Relaxed structures: I4/mmm MoSi2(001) on P-1 HfZrO4(001) [baddeleyite (001)]

5 cells of MoSi2(001) on 2 of HfZrO4(001), with [1-20] along [1-10]; the film is strained by +2.7% and +1.2% in the plane and −0.3% along its normal. The learned potential PET-MAD placed the film on the substrate, for up to three pairs of terminations. DFT then relaxed up to 6 Å on each side of the interface, with the rest of the substrate held and the rest of the film rigid, and the same atoms of each slab alone.

The interface (16 Hf, 15 Mo, 64 O, 30 Si and 16 Zr atoms), relaxed in r2SCAN+rVV10:
141
Lattice="-5.1058 5.1936 0 -5.1307 -5.1936 0 0 0 46.08" pbc="T T F"
O -7.438 -1.474 6.929
O -2.32 -1.474 6.929
O -5.143 -4.119 7.272
O -5.13 1.075 7.272
Zr -8.68 -0.184 7.825
Zr -3.561 -0.184 7.825
Hf -6.309 -2.714 8.106
Hf -6.297 2.479 8.106
O -4.774 -1.516 8.588
O -4.761 3.677 8.588
O -7.875 1.356 8.995
O -2.757 1.356 8.995
O -7.499 -1.195 9.499
O -2.381 -1.195 9.499
O -5.559 -3.468 10.036
O -5.547 1.725 10.036
Hf -3.865 -2.338 10.411
Hf -3.852 2.856 10.411
Zr -6.73 0.26 10.792
Zr -1.612 0.26 10.792
O -5.064 -0.885 11.156
O -5.051 4.308 11.156
O -8.319 1.36 11.751
O -3.2 1.36 11.751
O -7.856 -1.332 12.061
O -2.737 -1.332 12.061
O -6.02 0.894 12.747
O -0.902 0.894 12.747
Zr -9.411 -0.194 13.022
Zr -4.292 -0.194 13.022
Hf -7.201 -2.783 13.45
Hf -7.189 2.41 13.45
O -5.474 -1.713 13.727
O -5.461 3.48 13.727
O -8.753 1.296 14.431
O -3.635 1.296 14.431
O -8.27 -1.251 14.647
O -3.152 -1.251 14.647
O -6.444 -3.435 15.35
O -6.431 1.758 15.35
Hf -4.716 -2.366 15.627
Hf -4.704 2.828 15.627
Zr -7.612 0.239 16.055
Zr -2.494 0.239 16.055
O -5.885 -0.85 16.331
O -5.872 4.344 16.331
O -4.086 -3.826 17.043
O -4.074 1.368 17.043
O -8.694 -1.334 17.259
O -3.575 -1.334 17.259
O -6.883 0.883 17.971
O -1.764 0.883 17.971
Zr -5.155 -0.206 18.246
Zr -5.142 4.988 18.246
Hf -2.945 -2.794 18.674
Hf -2.933 2.399 18.674
O -6.336 -1.725 18.951
O -6.324 3.469 18.951
O -4.51 -3.909 19.655
O -4.497 1.284 19.655
O -4.014 -1.262 19.871
O -4.002 3.932 19.871
O -7.294 1.747 20.574
O -2.175 1.747 20.574
Hf -5.579 -2.377 20.851
Hf -5.566 2.817 20.851
Zr -8.475 0.228 21.279
Zr -3.357 0.228 21.279
O -6.747 -0.861 21.554
O -1.629 -0.861 21.554
O -4.945 -3.845 22.252
O -4.93 1.36 22.264
O -4.456 -1.343 22.524
O -4.43 3.864 22.526
O -7.721 0.879 23.135
O -2.618 0.9 23.197
Zr -6.023 -0.214 23.491
Zr -0.914 -0.228 23.506
Hf -3.819 -2.865 23.857
Hf -3.828 2.396 23.921
O -2.077 -1.789 24.104
O -7.237 -1.656 24.287
O -5.359 -3.914 24.817
O -5.339 1.229 24.858
O -4.853 -1.333 25.244
O -4.87 3.909 25.238
O -8.066 1.482 25.668
O -2.974 1.714 25.749
Hf -6.402 -2.545 26.03
Hf -6.538 2.772 26.029
Zr -4.068 0.201 26.476
O -2.428 -0.893 26.687
Zr -9.126 0.151 26.717
O -7.38 -1.126 27.217
O -5.782 -4.057 27.357
O -5.202 2.058 27.382
Si -7.337 -1.323 28.973
Si -1.037 0.709 29.004
Si -8.254 1.604 28.975
Si -5.141 2.478 29.03
Si -4.272 -0.447 29.056
Mo -9.359 -0.481 30.151
Mo -3.106 1.639 30.232
Mo -5.23 -2.495 30.297
Mo -2.122 -1.475 30.267
Mo -6.267 0.58 30.358
Si -7.284 -1.495 31.544
Si -4.156 -0.434 31.526
Si -1.106 0.583 31.539
Si -8.306 1.664 31.505
Si -5.21 2.673 31.546
Si -5.224 -2.515 32.842
Si -2.149 -1.488 32.83
Si -9.307 -0.439 32.841
Si -3.165 1.633 32.841
Si -6.243 0.591 32.861
Mo -7.267 -1.482 34.13
Mo -4.194 -0.443 34.13
Mo -1.12 0.596 34.13
Mo -8.283 1.635 34.13
Mo -5.21 2.673 34.13
Si -5.223 -2.52 35.397
Si -2.15 -1.482 35.397
Si -9.313 -0.443 35.397
Si -6.239 0.596 35.397
Si -3.166 1.634 35.397
Si -7.264 -1.482 36.685
Si -4.19 -0.443 36.685
Si -1.117 0.596 36.685
Si -8.28 1.635 36.685
Si -5.206 2.673 36.685
Mo -5.219 -2.52 37.948
Mo -2.145 -1.482 37.948
Mo -9.308 -0.443 37.948
Mo -6.235 0.596 37.948
Mo -3.162 1.634 37.948
Si -7.262 -1.483 39.157
Si -4.188 -0.444 39.157
Si -1.115 0.595 39.157
Si -8.278 1.633 39.157
Si -5.204 2.672 39.157

The strained slab of I4/mmm MoSi2(001) alone (15 Mo and 30 Si atoms), relaxed in r2SCAN+rVV10:
45
Lattice="-5.1058 5.1936 0 -5.1307 -5.1936 0 0 0 24" pbc="T T F"
Si -7.307 -1.489 6.972
Si -4.234 -0.451 6.972
Si -1.16 0.588 6.972
Si -8.323 1.627 6.972
Si -5.25 2.665 6.972
Mo -5.263 -2.528 8.141
Mo -2.189 -1.49 8.141
Mo -9.352 -0.451 8.141
Mo -6.279 0.588 8.141
Mo -3.205 1.627 8.141
Si -7.307 -1.489 9.43
Si -4.234 -0.451 9.43
Si -1.16 0.588 9.43
Si -8.323 1.627 9.43
Si -5.25 2.665 9.43
Si -5.263 -2.528 10.717
Si -2.189 -1.489 10.717
Si -9.352 -0.451 10.717
Si -6.279 0.588 10.717
Si -3.205 1.627 10.717
Mo -7.307 -1.489 12.005
Mo -4.234 -0.451 12.005
Mo -1.16 0.588 12.005
Mo -8.323 1.627 12.005
Mo -5.25 2.665 12.005
Si -5.263 -2.528 13.271
Si -2.189 -1.49 13.271
Si -9.353 -0.451 13.271
Si -6.279 0.588 13.271
Si -3.206 1.627 13.271
Si -7.304 -1.489 14.56
Si -4.23 -0.451 14.56
Si -1.157 0.588 14.56
Si -8.32 1.627 14.56
Si -5.246 2.665 14.56
Mo -5.259 -2.528 15.823
Mo -2.185 -1.49 15.823
Mo -9.348 -0.451 15.823
Mo -6.275 0.588 15.823
Mo -3.201 1.627 15.823
Si -7.301 -1.491 17.032
Si -4.228 -0.452 17.032
Si -1.155 0.587 17.032
Si -8.318 1.625 17.032
Si -5.244 2.664 17.032

The interface (16 Hf, 15 Mo, 64 O, 30 Si and 16 Zr atoms), relaxed in r2SCAN+rVV10:
141
Lattice="-5.1058 5.1936 0 -5.1307 -5.1936 0 0 0 46.08" pbc="T T F"
O -7.01 -1.061 6.947
O -1.892 -1.061 6.947
O -4.662 -3.581 7.267
O -4.649 1.612 7.267
Hf -3.125 -2.327 7.87
Hf -3.113 2.866 7.87
Zr -5.858 0.219 8.075
Zr -0.74 0.219 8.075
O -4.362 -1.016 8.611
O -4.349 4.178 8.611
O -7.433 1.336 9.007
O -2.315 1.336 9.007
O -7.093 -1.351 9.529
O -1.974 -1.351 9.529
O -5.138 -4.221 10.046
O -5.126 0.973 10.046
Zr -8.574 -0.189 10.44
Zr -3.456 -0.189 10.44
Hf -6.318 -2.779 10.822
Hf -6.305 2.415 10.822
O -4.654 -1.647 11.187
O -4.642 3.546 11.187
O -7.881 1.329 11.773
O -2.763 1.329 11.773
O -7.433 -1.22 12.09
O -2.314 -1.22 12.09
O -5.581 -3.424 12.761
O -5.569 1.769 12.761
Hf -3.854 -2.354 13.038
Hf -3.841 2.839 13.038
Zr -6.75 0.25 13.466
Zr -1.632 0.25 13.466
O -5.022 -0.838 13.741
O -5.01 4.355 13.741
O -8.329 1.379 14.453
O -3.211 1.379 14.453
O -7.831 -1.323 14.669
O -2.713 -1.323 14.669
O -6.02 0.894 15.382
O -0.902 0.894 15.382
Zr -9.411 -0.194 15.657
Zr -4.292 -0.194 15.657
Hf -7.201 -2.783 16.085
Hf -7.189 2.41 16.085
O -5.474 -1.713 16.362
O -5.461 3.48 16.362
O -8.753 1.296 17.066
O -3.635 1.296 17.066
O -8.27 -1.251 17.282
O -3.152 -1.251 17.282
O -6.444 -3.435 17.985
O -6.431 1.758 17.985
Hf -4.716 -2.366 18.262
Hf -4.704 2.828 18.262
Zr -7.612 0.239 18.69
Zr -2.494 0.239 18.69
O -5.885 -0.85 18.965
O -5.872 4.344 18.965
O -4.086 -3.826 19.677
O -4.074 1.368 19.677
O -8.694 -1.334 19.893
O -3.575 -1.334 19.893
O -6.883 0.883 20.606
O -1.764 0.883 20.606
Zr -5.155 -0.206 20.881
Zr -5.142 4.988 20.881
Hf -2.945 -2.794 21.309
Hf -2.933 2.399 21.309
O -6.336 -1.725 21.586
O -6.324 3.469 21.586
O -4.5 -3.915 22.271
O -4.489 1.276 22.302
O -4.012 -1.264 22.546
O -4.01 3.921 22.54
O -7.268 1.7 23.191
O -2.153 1.726 23.154
Hf -5.582 -2.385 23.505
Hf -5.578 2.812 23.5
Zr -8.504 0.225 23.907
Zr -3.316 0.266 23.937
O -1.591 -0.847 24.167
O -6.822 -0.951 24.298
O -4.904 -3.862 24.838
O -4.915 1.39 24.92
O -4.508 -1.321 25.178
O -4.377 3.847 25.283
O -2.438 1.106 25.712
O -7.659 1.003 25.765
Zr -5.991 -0.082 26.042
Zr -0.923 -0.29 26.165
Hf -3.767 -2.823 26.476
Hf -3.592 2.428 26.645
O -2.264 -1.563 26.684
O -7.217 -1.333 27.201
O -5.449 -3.865 27.384
O -4.495 0.55 27.36
Si -5.067 3.318 28.842
Si -7.163 -1.036 28.947
Si -5.971 -3.867 29.014
Si -3.005 -2.937 29.028
Si -4.072 0.244 28.988
Mo -5.057 -1.849 30.234
Mo -1.981 -0.801 30.225
Mo -6.092 1.215 30.222
Mo -3.003 2.231 30.151
Mo -9.136 0.138 30.266
Si -5.058 3.276 31.44
Si -6.091 -3.964 31.512
Si -3.015 -2.92 31.479
Si -7.096 -0.859 31.503
Si -4.018 0.205 31.507
Si -5.058 -1.894 32.804
Si -1.977 -0.857 32.789
Si -9.149 0.174 32.8
Si -6.078 1.226 32.792
Si -3.006 2.269 32.8
Mo -6.088 -3.971 34.085
Mo -3.014 -2.933 34.085
Mo -7.104 -0.855 34.085
Mo -4.03 0.184 34.085
Mo -5.047 3.3 34.085
Si -5.06 -1.894 35.352
Si -1.986 -0.855 35.352
Si -9.149 0.183 35.352
Si -6.076 1.222 35.352
Si -3.002 2.261 35.352
Si -6.084 -3.971 36.64
Si -3.011 -2.933 36.64
Si -7.1 -0.855 36.64
Si -4.027 0.183 36.64
Si -5.043 3.3 36.64
Mo -5.055 -1.894 37.903
Mo -1.982 -0.855 37.903
Mo -9.145 0.183 37.903
Mo -6.072 1.222 37.903
Mo -2.998 2.261 37.903
Si -6.082 -3.973 39.112
Si -3.009 -2.934 39.112
Si -7.098 -0.856 39.112
Si -4.025 0.182 39.112
Si -5.041 3.298 39.112
